Relaxed structures from a DFT study of these cases:
- a regular Si-Si bond with added O near the interface of SiO2 on Si(001) (model 3)
- a regular Si-Si bond near the interface of SiO2 on Si(001) (model 3)

They can include metastable forms and reference structures, such as a clean host or a free molecule. Learned potentials proposed many of the starting structures, and made any amorphous part.

A periodic cell (H6O70Si133), relaxed in r2SCAN:
209
Lattice="10.8886 0 0 0 10.8886 0 0.5359 0.1607 30.0152" pbc="T T T"
O 2.807 8.187 0.142
O 8.317 2.696 0.235
Si 4.396 4.105 0.626
Si 1.653 7.096 0.598
Si 3.928 9.309 0.614
Si 1.281 1.284 0.712
Si 9.134 9.094 0.734
Si 7.245 1.557 0.766
Si 9.429 3.768 0.821
Si 7.445 7.373 0.756
Si 2.813 5.405 1.841
Si 5.57 8.203 1.932
Si 2.826 0.028 1.96
Si 5.67 2.765 2.048
Si 8.315 5.511 1.954
Si 0.084 8.201 1.961
Si 8.294 10.837 2.09
Si 0.038 2.615 2.17
Si 4.22 1.379 3.321
Si 1.481 4.082 3.316
Si 4.214 6.757 3.255
Si 1.449 9.562 3.338
Si 6.977 4.158 3.391
Si 9.705 6.78 3.365
Si 6.832 9.557 3.4
Si 9.624 1.26 3.512
Si 2.842 8.146 4.629
Si 2.846 2.729 4.685
Si 0.15 5.425 4.73
Si 5.548 5.461 4.715
Si 8.266 8.153 4.679
Si 5.521 0.031 4.757
Si 8.283 2.729 4.753
Si 0.137 10.839 4.812
Si 1.494 1.369 6.09
Si 6.904 1.381 6.102
Si 4.198 4.086 6.067
Si 9.67 4.067 6.096
Si 1.506 6.807 6.058
Si 6.917 6.813 6.079
Si 4.162 9.51 6.059
Si 9.617 9.479 6.095
Si 5.547 2.736 7.446
Si 2.845 5.446 7.436
Si 8.284 5.43 7.426
Si 11.002 8.134 7.428
Si 5.542 8.174 7.434
Si 2.827 10.876 7.442
Si 8.271 10.876 7.436
Si 11.016 2.708 7.466
Si 9.639 1.328 8.81
Si 4.188 1.366 8.786
Si 1.493 4.078 8.809
Si 6.927 4.075 8.805
Si 4.194 6.808 8.813
Si 9.651 6.776 8.791
Si 1.449 9.515 8.793
Si 6.894 9.539 8.805
Si 8.271 8.144 10.117
Si 2.854 2.718 10.172
Si 8.268 2.683 10.163
Si 5.566 5.437 10.158
Si 11.008 5.421 10.16
Si 2.805 8.171 10.164
Si 5.532 10.921 10.159
Si 11.001 10.864 10.182
Si 1.502 1.344 11.526
Si 9.664 4.024 11.495
Si 4.225 4.079 11.542
Si 1.466 6.783 11.537
Si 6.932 6.794 11.506
Si 9.604 9.486 11.501
Si 4.148 9.581 11.503
Si 6.868 1.375 11.562
Si 8.273 5.354 12.825
Si 5.533 8.207 12.775
Si 8.207 10.823 12.841
Si 11.044 2.698 12.871
Si 2.878 5.444 12.89
Si 10.916 8.091 12.871
Si 5.541 2.755 12.993
Si 2.831 10.914 12.961
Si 9.591 1.309 14.102
Si 1.555 4.051 14.248
Si 9.589 6.648 14.222
Si 4.25 6.891 14.187
Si 1.393 9.463 14.174
Si 6.824 9.487 14.229
Si 6.947 4.142 14.343
Si 4.192 1.405 14.408
Si 8.141 7.989 15.503
Si 2.806 8.193 15.509
Si 10.993 10.906 15.469
Si 8.385 2.694 15.554
Si 11.079 5.403 15.586
Si 5.746 5.773 15.625
Si 5.594 10.896 15.691
Si 3.055 2.996 15.788
O 1.182 1.137 16.002
O 9.365 8.9 16.086
Si 10.106 3.687 16.828
Si 7.272 1.178 16.949
Si 4.197 4.683 16.884
Si 1.753 6.619 16.884
Si 3.984 9.645 16.888
Si 9.679 10.059 17.174
Si 0.875 2.108 17.279
O 2.381 2.722 17.338
Si 6.874 7.136 17.262
O 2.981 5.664 17.423
O 8.364 10.969 17.518
H 3.062 10.58 17.595
O 6.706 2.053 18.209
O 5.011 4.107 18.174
H 9.695 4.098 18.182
O 1.034 7.309 18.178
Si 5.349 8.549 18.383
O 0.382 1.183 18.53
O 10.066 9.219 18.522
Si 6.304 3.465 18.89
O 7.569 4.494 18.919
O 9.528 6.576 18.951
Si 10.635 7.772 19.032
Si 7.974 6.072 19.137
O 5.984 9.825 19.225
O 4.758 7.529 19.537
Si 10.981 1.203 20.13
O 5.857 3.162 20.398
O 9.389 1.138 20.482
O 11.12 8.08 20.55
O 0.71 2.59 20.648
O 7.718 6.348 20.733
Si 5.685 10.4 20.716
O 4.718 0.802 20.764
O 0.769 10.755 20.768
O 3.282 2.952 21.035
Si 4.568 7.677 21.146
Si 4.752 2.349 21.243
O 7.095 10.853 21.335
O 1.613 4.964 21.386
Si 11.003 9.428 21.449
O 3.043 7.279 21.503
O 4.947 9.208 21.543
Si 8.643 0.236 21.62
Si 1.802 3.345 21.562
O 9.422 9.708 21.694
O 5.515 6.68 21.985
Si 7.014 6.12 22.18
Si 2.339 6.072 22.317
O 7.004 4.561 22.645
O 5.25 2.513 22.777
O 0.846 9.183 22.862
O 8.75 0.989 23.037
O 1.509 2.833 23.063
O 3.483 5.241 23.11
O 1.348 6.675 23.434
O 7.71 6.976 23.367
Si 6.229 3.504 23.611
H 1.955 3.243 23.813
Si 0.683 8.037 23.99
O 10.028 7.726 24.249
Si 8.105 1.208 24.496
O 7.234 2.573 24.467
Si 3.928 5.118 24.649
O 5.35 4.364 24.666
Si 8.589 7.213 24.704
O 7.199 10.799 24.904
O 2.754 4.204 25.308
O 4.046 6.573 25.328
O 1.354 8.535 25.355
O 9.338 1.412 25.522
O 8.715 5.806 25.514
O 7.975 8.367 25.672
O 5.454 8.819 25.707
H 2.807 10.56 25.823
Si 6.896 9.554 25.91
O 0.767 2.681 26.148
Si 4.561 7.655 26.42
Si 2.152 9.409 26.455
Si 10.168 2.222 26.638
Si 2.042 3.558 26.607
O 9.364 3.596 26.973
Si 8.973 5.174 26.984
O 3.282 8.402 27.079
O 3.125 2.603 27.326
O 5.296 4.14 27.415
O 6.935 10.178 27.412
O 5.425 6.822 27.52
O 1.639 4.769 27.588
O 1.12 9.955 27.578
O 5.378 1.434 27.731
O 10.19 6.017 27.677
O 7.614 5.337 27.837
O 10.367 1.184 27.875
Si 4.573 2.806 28.007
Si 6.029 5.43 28.097
Si 6.153 0.217 28.483
Si 0.579 5.517 28.549
Si 11.026 10.76 28.58
O 9.911 9.734 29.172
O 1.372 6.719 29.282
H 7.693 7.299 29.337
O 5.095 10.175 29.287
O 7.21 0.91 29.481
O 4.413 3.099 29.594
O 10.905 4.438 29.603
H 2.336 2.376 29.722
O 5.759 5.348 29.701
O 0.938 0.33 29.904

A periodic cell (H6O70Si133, charge +2), relaxed in HSE06:
209
Lattice="10.8886 0 0 0 10.8886 0 0.5359 0.1607 30.0152" pbc="T T T"
O 2.819 8.188 0.176
O 8.319 2.709 0.272
Si 1.663 7.099 0.615
Si 3.936 9.311 0.636
Si 1.29 1.283 0.733
Si 4.407 4.102 0.652
Si 7.255 1.564 0.789
Si 9.434 3.778 0.842
Si 7.459 7.377 0.783
Si 9.148 9.096 0.752
Si 2.826 5.412 1.852
Si 5.581 8.206 1.945
Si 2.83 0.024 1.977
Si 8.322 5.517 1.976
Si 0.093 8.202 1.973
Si 5.678 2.763 2.068
Si 8.307 10.841 2.099
Si 0.052 2.626 2.179
Si 4.227 1.377 3.325
Si 1.493 4.091 3.317
Si 4.224 6.761 3.257
Si 1.456 9.562 3.345
Si 6.982 4.162 3.398
Si 9.716 6.785 3.371
Si 6.843 9.564 3.4
Si 9.637 1.265 3.51
Si 2.852 8.146 4.621
Si 2.855 2.734 4.674
Si 8.292 2.732 4.742
Si 0.162 5.429 4.724
Si 5.555 5.465 4.71
Si 8.277 8.161 4.668
Si 5.53 0.034 4.751
Si 0.144 10.843 4.804
Si 1.517 6.811 6.043
Si 4.172 9.511 6.039
Si 1.503 1.375 6.066
Si 6.913 1.387 6.085
Si 4.203 4.088 6.051
Si 9.679 4.07 6.075
Si 6.928 6.82 6.056
Si 9.624 9.487 6.081
Si 0.136 2.711 7.432
Si 5.554 2.74 7.419
Si 2.853 5.448 7.413
Si 8.291 5.436 7.391
Si 11.009 8.137 7.4
Si 5.555 8.178 7.403
Si 2.833 10.877 7.404
Si 8.279 10.886 7.413
Si 4.189 1.365 8.741
Si 9.649 1.345 8.775
Si 1.493 4.08 8.771
Si 6.931 4.09 8.762
Si 4.212 6.809 8.774
Si 9.656 6.778 8.751
Si 1.462 9.515 8.751
Si 6.904 9.541 8.768
Si 2.86 2.72 10.117
Si 8.28 2.714 10.113
Si 5.576 5.443 10.121
Si 11.01 5.425 10.114
Si 8.271 8.135 10.073
Si 2.826 8.172 10.11
Si 5.531 10.917 10.102
Si 11.006 10.862 10.124
Si 9.615 9.478 11.435
Si 1.503 1.34 11.453
Si 6.863 1.4 11.464
Si 4.224 4.08 11.48
Si 9.644 4.072 11.465
Si 1.498 6.77 11.463
Si 6.934 6.801 11.476
Si 4.171 9.564 11.453
Si 8.182 10.827 12.716
Si 11.053 2.719 12.769
Si 2.894 5.446 12.836
Si 8.271 5.407 12.836
Si 10.957 8.083 12.783
Si 5.535 8.191 12.756
Si 5.562 2.77 12.903
Si 2.863 10.93 12.868
Si 9.533 1.375 13.952
Si 1.509 9.412 14.081
Si 1.536 4.053 14.152
Si 9.654 6.699 14.212
Si 4.259 6.862 14.171
Si 6.831 9.528 14.164
Si 4.241 1.39 14.285
Si 6.91 4.158 14.298
Si 10.65 10.558 15.039
Si 8.241 8.134 15.426
Si 8.293 2.648 15.479
Si 11.057 5.335 15.548
Si 2.812 8.126 15.522
Si 2.933 2.827 15.616
Si 5.698 5.725 15.66
Si 5.553 10.865 15.651
O 9.492 9.423 15.858
O 10.818 0.212 16.724
O 1.993 1.887 16.656
Si 10.004 3.606 16.734
Si 7.158 1.194 16.927
Si 4.067 4.541 16.876
Si 1.693 6.548 16.858
Si 3.982 9.599 16.884
Si 6.953 7.198 17.244
Si 0.512 1.809 17.267
O 2.848 5.518 17.394
Si 9.552 10.147 17.374
O 8.271 0.142 17.615
H 3.045 10.532 17.565
H 9.612 3.977 18.107
O 0.983 7.292 18.123
O 6.62 2.087 18.158
O 4.862 4.017 18.183
Si 5.373 8.561 18.404
O 9.916 9.058 18.442
O 0.372 1.399 18.788
Si 6.199 3.464 18.897
O 7.441 4.519 18.851
O 9.542 6.455 18.959
Si 10.611 7.666 19.045
Si 7.956 6.045 19.153
O 5.962 9.848 19.239
O 4.796 7.504 19.517
Si 10.921 1.251 20.365
O 5.794 3.154 20.4
O 11.104 8.091 20.505
O 9.318 1.109 20.576
O 7.73 6.307 20.735
Si 5.639 10.39 20.75
O 4.695 0.8 20.781
O 0.707 10.738 20.82
O 0.601 2.579 21.012
O 3.224 2.912 21.062
Si 4.563 7.643 21.135
Si 4.706 2.341 21.282
O 7.045 10.796 21.398
O 3.053 7.197 21.466
O 4.868 9.19 21.514
Si 10.959 9.394 21.478
O 1.599 4.925 21.554
Si 8.589 0.163 21.698
O 9.368 9.632 21.667
Si 1.817 3.32 21.769
O 5.552 6.7 21.971
Si 7.031 6.107 22.205
Si 2.381 6.058 22.405
O 6.985 4.55 22.646
O 5.235 2.519 22.792
O 0.809 9.143 22.866
O 8.765 0.868 23.116
O 3.551 5.255 23.171
O 1.704 2.788 23.271
O 7.748 6.955 23.372
O 1.436 6.714 23.52
Si 6.234 3.489 23.631
H 2.13 3.244 24.005
Si 0.696 8.043 24.05
O 10.054 7.677 24.285
O 7.26 2.549 24.433
Si 8.114 1.183 24.557
O 5.38 4.331 24.711
Si 3.972 5.109 24.719
Si 8.6 7.199 24.734
O 7.184 10.807 24.98
O 2.784 4.21 25.364
O 4.098 6.559 25.386
O 1.343 8.62 25.381
O 8.703 5.799 25.547
O 9.35 1.425 25.557
O 7.985 8.373 25.667
O 5.467 8.811 25.77
H 2.858 10.583 25.888
Si 6.904 9.544 25.966
O 0.778 2.696 26.202
Si 4.574 7.652 26.483
Si 2.175 9.44 26.5
Si 10.18 2.231 26.679
Si 2.058 3.563 26.662
O 9.364 3.598 27.006
Si 8.979 5.174 27.017
O 3.275 8.39 27.101
O 3.143 2.607 27.367
O 5.315 4.143 27.458
O 6.95 10.161 27.467
O 1.657 4.775 27.634
O 5.426 6.824 27.59
O 1.15 9.98 27.627
O 10.204 6.015 27.69
O 5.398 1.437 27.765
O 10.372 1.185 27.905
O 7.626 5.35 27.873
Si 4.593 2.808 28.043
Si 6.045 5.431 28.142
Si 6.165 0.219 28.518
Si 0.586 5.526 28.574
Si 11.033 10.767 28.613
O 9.926 9.728 29.195
O 1.375 6.725 29.312
O 5.102 10.188 29.323
H 7.712 7.293 29.368
O 7.217 0.913 29.517
O 4.422 3.101 29.627
O 10.904 4.459 29.634
H 2.368 2.353 29.739
O 5.785 5.339 29.745
O 0.918 0.34 29.951

A periodic cell (H6O70Si133, charge +1, net moment 1 μB), relaxed in HSE06:
209
Lattice="10.8886 0 0 0 10.8886 0 0.5359 0.1607 30.0152" pbc="T T T"
O 2.813 8.186 0.174
O 8.313 2.707 0.27
Si 1.658 7.097 0.616
Si 3.929 9.31 0.638
Si 1.288 1.283 0.733
Si 4.403 4.098 0.657
Si 7.25 1.562 0.793
Si 9.426 3.778 0.841
Si 7.456 7.379 0.784
Si 9.146 9.097 0.756
Si 2.821 5.411 1.854
Si 5.577 8.208 1.945
Si 2.828 0.025 1.978
Si 8.318 5.517 1.976
Si 0.091 8.202 1.976
Si 5.674 2.761 2.074
Si 8.305 10.841 2.102
Si 0.048 2.628 2.174
Si 4.224 1.375 3.329
Si 1.488 4.09 3.319
Si 4.221 6.762 3.257
Si 1.455 9.563 3.345
Si 6.98 4.164 3.4
Si 9.712 6.784 3.373
Si 6.839 9.564 3.402
Si 9.635 1.27 3.509
Si 2.851 8.148 4.623
Si 2.85 2.733 4.676
Si 8.291 2.735 4.745
Si 0.159 5.43 4.727
Si 5.553 5.468 4.71
Si 8.274 8.161 4.669
Si 5.529 0.034 4.756
Si 0.146 10.85 4.8
Si 4.201 4.09 6.046
Si 1.515 6.812 6.044
Si 4.171 9.511 6.045
Si 1.502 1.375 6.074
Si 6.912 1.389 6.086
Si 9.677 4.071 6.08
Si 6.924 6.82 6.059
Si 9.626 9.494 6.07
Si 0.134 2.712 7.439
Si 5.55 2.744 7.415
Si 2.853 5.448 7.41
Si 8.289 5.438 7.397
Si 5.554 8.178 7.41
Si 11.01 8.15 7.392
Si 2.834 10.878 7.413
Si 8.286 10.888 7.407
Si 4.194 1.37 8.745
Si 9.655 6.798 8.74
Si 9.648 1.341 8.781
Si 1.496 4.083 8.771
Si 6.925 4.087 8.764
Si 4.206 6.805 8.777
Si 1.46 9.516 8.759
Si 6.916 9.544 8.76
Si 2.858 2.721 10.121
Si 8.271 2.708 10.113
Si 5.574 5.442 10.125
Si 11.015 5.454 10.091
Si 8.277 8.147 10.079
Si 2.822 8.166 10.116
Si 5.556 10.926 10.09
Si 11.007 10.863 10.136
Si 9.641 4.102 11.413
Si 4.198 9.565 11.418
Si 1.506 1.343 11.465
Si 6.876 1.386 11.491
Si 4.222 4.078 11.488
Si 1.483 6.778 11.483
Si 6.933 6.806 11.472
Si 9.619 9.481 11.453
Si 11.026 2.762 12.723
Si 2.882 5.437 12.844
Si 8.27 5.402 12.814
Si 10.936 8.08 12.814
Si 5.539 8.2 12.751
Si 8.199 10.816 12.759
Si 2.891 10.898 12.842
Si 5.548 2.756 12.915
Si 9.542 1.42 13.927
Si 1.514 9.413 14.056
Si 1.522 4.03 14.155
Si 9.615 6.687 14.219
Si 4.248 6.87 14.157
Si 6.846 9.497 14.185
Si 4.222 1.369 14.3
Si 6.905 4.161 14.281
Si 0.344 0.269 14.951
Si 8.31 2.679 15.462
Si 11.057 5.344 15.531
Si 2.817 8.149 15.512
Si 8.24 8.114 15.487
Si 2.913 2.81 15.648
Si 5.672 5.712 15.636
Si 5.582 10.867 15.649
O 9.415 9.206 15.976
O 10.882 0.231 16.704
Si 10.021 3.618 16.73
O 2.057 1.986 16.847
Si 4.06 4.536 16.847
Si 1.693 6.562 16.843
Si 7.216 1.194 16.908
Si 3.996 9.615 16.877
Si 6.896 7.153 17.218
Si 0.52 1.821 17.304
Si 9.605 10.116 17.273
O 2.852 5.527 17.375
O 8.359 0.18 17.565
H 3.057 10.55 17.552
O 6.652 2.082 18.141
O 4.884 4.02 18.147
H 9.62 4.012 18.095
O 0.978 7.29 18.116
Si 5.359 8.537 18.393
O 10.014 9.176 18.495
O 11.219 1.422 18.823
Si 6.214 3.458 18.867
O 7.459 4.511 18.865
O 9.502 6.54 18.928
Si 10.609 7.726 19.02
Si 7.936 6.062 19.126
O 5.98 9.802 19.252
O 4.748 7.499 19.514
Si 10.89 1.235 20.386
O 5.779 3.146 20.368
O 11.111 8.066 20.512
O 9.289 1.093 20.61
O 7.716 6.315 20.721
Si 5.634 10.362 20.746
O 4.702 0.783 20.759
O 0.689 10.729 20.843
O 0.572 2.549 21.069
O 3.209 2.882 21.051
Si 4.535 7.635 21.127
Si 4.702 2.326 21.25
O 7.025 10.759 21.435
O 3.029 7.181 21.479
O 4.837 9.181 21.516
Si 10.95 9.37 21.472
O 1.59 4.891 21.575
Si 8.575 0.123 21.711
O 9.358 9.597 21.677
Si 1.813 3.285 21.78
O 5.532 6.694 21.962
Si 7.016 6.107 22.18
Si 2.365 6.037 22.41
O 6.974 4.55 22.629
O 5.23 2.511 22.764
O 0.799 9.121 22.868
O 8.765 0.815 23.139
O 3.546 5.246 23.176
O 1.742 2.757 23.29
O 7.726 6.946 23.365
O 1.421 6.687 23.533
Si 6.227 3.48 23.603
H 2.172 3.229 24.008
Si 0.681 8.022 24.045
O 10.037 7.662 24.286
O 7.258 2.542 24.406
Si 8.103 1.174 24.558
O 5.378 4.309 24.701
Si 3.977 5.099 24.716
Si 8.579 7.192 24.722
O 7.159 10.815 25.003
O 2.788 4.207 25.374
O 4.11 6.547 25.388
O 1.322 8.597 25.385
O 8.681 5.796 25.547
O 9.332 1.427 25.567
O 7.967 8.369 25.658
O 5.451 8.811 25.785
H 2.849 10.557 25.875
Si 6.891 9.541 25.973
O 0.772 2.696 26.207
Si 4.565 7.643 26.487
Si 2.159 9.421 26.494
Si 10.171 2.231 26.681
Si 2.054 3.56 26.664
O 9.359 3.599 27.007
Si 8.971 5.175 27.015
O 3.257 8.37 27.1
O 3.139 2.603 27.372
O 5.313 4.139 27.46
O 6.947 10.148 27.479
O 1.653 4.774 27.636
O 5.418 6.821 27.6
O 1.141 9.977 27.62
O 10.201 6.017 27.681
O 5.396 1.433 27.763
O 10.368 1.184 27.906
O 7.622 5.35 27.878
Si 4.59 2.804 28.044
Si 6.041 5.428 28.148
Si 6.159 0.215 28.521
Si 0.578 5.526 28.571
Si 11.03 10.765 28.612
O 9.924 9.729 29.196
O 1.367 6.724 29.311
O 5.091 10.188 29.322
H 7.71 7.297 29.368
O 7.209 0.912 29.52
O 4.422 3.097 29.628
O 10.89 4.459 29.626
H 2.365 2.354 29.739
O 5.783 5.333 29.749
O 0.923 0.339 29.944

A periodic cell (H6O70Si133), relaxed in HSE06:
209
Lattice="10.8886 0 0 0 10.8886 0 0.5359 0.1607 30.0152" pbc="T T T"
O 2.803 8.154 0.176
O 8.313 2.671 0.268
Si 1.651 7.064 0.624
Si 3.917 9.28 0.64
Si 1.266 1.251 0.742
Si 4.381 4.081 0.662
Si 9.123 9.065 0.731
Si 7.236 1.541 0.796
Si 9.431 3.739 0.84
Si 7.439 7.341 0.767
Si 2.802 5.378 1.864
Si 5.562 8.166 1.936
Si 8.305 5.477 1.958
Si 0.064 8.163 1.961
Si 2.803 10.871 1.978
Si 5.65 2.727 2.066
Si 8.281 10.798 2.089
Si 10.926 2.591 2.189
Si 4.204 1.332 3.324
Si 1.475 4.051 3.328
Si 4.206 6.722 3.252
Si 1.429 9.512 3.337
Si 6.967 4.118 3.384
Si 9.691 6.739 3.363
Si 6.821 9.517 3.397
Si 9.616 1.215 3.5
Si 2.822 8.094 4.614
Si 2.83 2.68 4.677
Si 8.265 2.676 4.73
Si 0.132 5.381 4.725
Si 5.531 5.411 4.692
Si 8.244 8.101 4.665
Si 5.503 10.869 4.749
Si 0.115 10.785 4.793
Si 4.187 4.037 6.04
Si 1.49 6.759 6.04
Si 6.89 6.75 6.049
Si 4.14 9.451 6.032
Si 1.472 1.31 6.057
Si 6.89 1.33 6.079
Si 9.648 4.007 6.067
Si 9.596 9.427 6.068
Si 10.987 2.635 7.421
Si 5.528 2.684 7.409
Si 2.83 5.388 7.4
Si 8.246 5.356 7.382
Si 5.51 8.1 7.394
Si 10.973 8.078 7.392
Si 2.794 10.808 7.397
Si 8.25 10.816 7.402
Si 4.162 1.299 8.711
Si 1.471 4.005 8.734
Si 9.609 6.706 8.721
Si 6.874 9.453 8.739
Si 9.619 1.262 8.776
Si 6.905 4.006 8.779
Si 4.165 6.745 8.787
Si 1.416 9.456 8.752
Si 10.96 5.334 10.049
Si 5.498 10.829 10.048
Si 2.821 2.638 10.084
Si 8.241 2.597 10.13
Si 5.549 5.377 10.122
Si 2.751 8.1 10.119
Si 8.24 8.062 10.059
Si 10.97 10.791 10.149
Si 4.188 3.984 11.44
Si 9.652 3.963 11.422
Si 1.366 6.69 11.433
Si 9.571 9.388 11.448
Si 4.115 9.528 11.407
Si 6.84 1.22 11.465
Si 1.483 1.285 11.463
Si 6.915 6.734 11.477
Si 2.781 5.345 12.721
Si 5.487 8.177 12.691
Si 5.51 2.604 12.826
Si 11.017 2.632 12.799
Si 8.299 5.297 12.775
Si 10.851 7.977 12.826
Si 8.153 10.677 12.794
Si 2.823 10.853 12.876
Si 9.553 1.219 13.979
Si 4.136 6.787 13.951
Si 1.401 9.362 14.034
Si 6.923 3.953 14.113
Si 1.51 4.016 14.162
Si 4.206 1.325 14.317
Si 9.515 6.609 14.297
Si 6.782 9.355 14.251
Si 5.791 5.705 15.182
Si 10.749 10.575 15.254
Si 8.351 2.584 15.428
Si 7.502 7.358 15.403
Si 2.811 8.099 15.388
Si 3.075 2.97 15.637
Si 11.064 5.338 15.575
Si 5.596 10.856 15.683
O 9.704 9.55 16.015
O 0.716 0.516 16.348
Si 10.076 3.548 16.696
Si 4.307 4.728 16.723
Si 1.781 6.578 16.825
Si 4.001 9.525 16.795
Si 7.272 1.193 16.975
O 2.292 2.42 17
Si 0.767 1.883 17.206
O 3.051 5.635 17.274
Si 8.97 9.53 17.483
H 3.032 10.409 17.498
O 8.334 0.137 17.672
Si 7.424 7.818 17.693
H 9.596 3.928 18.04
O 5.105 4.218 18.037
O 6.807 2.228 18.152
O 1.172 7.283 18.168
Si 5.395 8.679 18.436
O 10.141 9.114 18.542
O 0.448 1.396 18.699
Si 6.368 3.627 18.838
O 7.571 4.732 18.899
O 9.792 6.466 19.127
Si 10.82 7.735 19.095
O 5.735 10.087 19.22
Si 8.177 6.211 19.283
O 4.858 7.626 19.581
Si 11 1.335 20.257
O 5.858 3.297 20.324
O 9.403 1.229 20.566
O 0.44 8.176 20.569
Si 5.631 10.54 20.765
O 4.71 0.955 20.894
O 0.676 2.705 20.86
O 7.92 6.405 20.878
O 0.793 10.872 20.859
O 3.294 3.121 20.996
Si 4.764 2.531 21.231
Si 4.656 7.765 21.187
O 7.111 10.888 21.279
O 1.633 5.066 21.526
O 3.148 7.325 21.544
Si 11.05 9.506 21.461
Si 8.652 0.244 21.618
O 4.964 9.309 21.59
O 9.442 9.717 21.595
Si 1.85 3.449 21.66
O 5.647 6.799 22.009
Si 7.127 6.221 22.274
Si 2.422 6.168 22.402
O 7.086 4.668 22.741
O 5.265 2.719 22.753
O 0.796 9.278 22.919
O 8.742 0.895 23.083
O 1.71 2.878 23.156
O 3.565 5.331 23.186
O 1.463 6.817 23.513
O 7.793 7.083 23.465
Si 6.277 3.595 23.65
H 2.156 3.303 23.893
Si 0.742 8.146 24.062
O 7.247 2.576 24.439
O 10.126 7.747 24.408
Si 8.099 1.203 24.519
O 5.409 4.414 24.744
Si 3.976 5.148 24.725
Si 8.661 7.273 24.811
O 7.175 10.826 24.973
O 2.8 4.208 25.344
O 4.055 6.58 25.44
O 1.451 8.707 25.375
O 9.334 1.431 25.533
O 8.728 5.846 25.587
O 8.043 8.432 25.762
O 5.502 8.793 25.764
Si 6.915 9.572 25.974
H 2.92 10.67 26.002
O 0.771 2.681 26.153
Si 4.591 7.667 26.506
Si 2.229 9.495 26.542
Si 10.175 2.223 26.648
Si 2.041 3.56 26.618
O 9.38 3.599 26.992
Si 8.973 5.17 27.036
O 3.326 8.444 27.148
O 3.107 2.607 27.356
O 5.276 4.142 27.465
O 6.921 10.191 27.47
O 1.612 4.769 27.583
O 5.44 6.824 27.607
O 1.163 9.982 27.656
O 5.349 1.435 27.776
O 10.171 6.009 27.756
O 10.369 1.173 27.874
O 7.605 5.3 27.874
Si 4.549 2.808 28.046
Si 6.028 5.415 28.153
Si 6.125 0.223 28.528
Si 0.577 5.491 28.583
Si 11.01 10.759 28.612
O 9.9 9.711 29.171
O 1.385 6.679 29.31
O 5.076 10.175 29.329
H 7.687 7.262 29.352
O 7.184 0.916 29.515
O 4.371 3.1 29.627
O 10.923 4.399 29.632
H 2.348 2.297 29.729
O 5.768 5.314 29.754
O 0.854 0.334 29.969
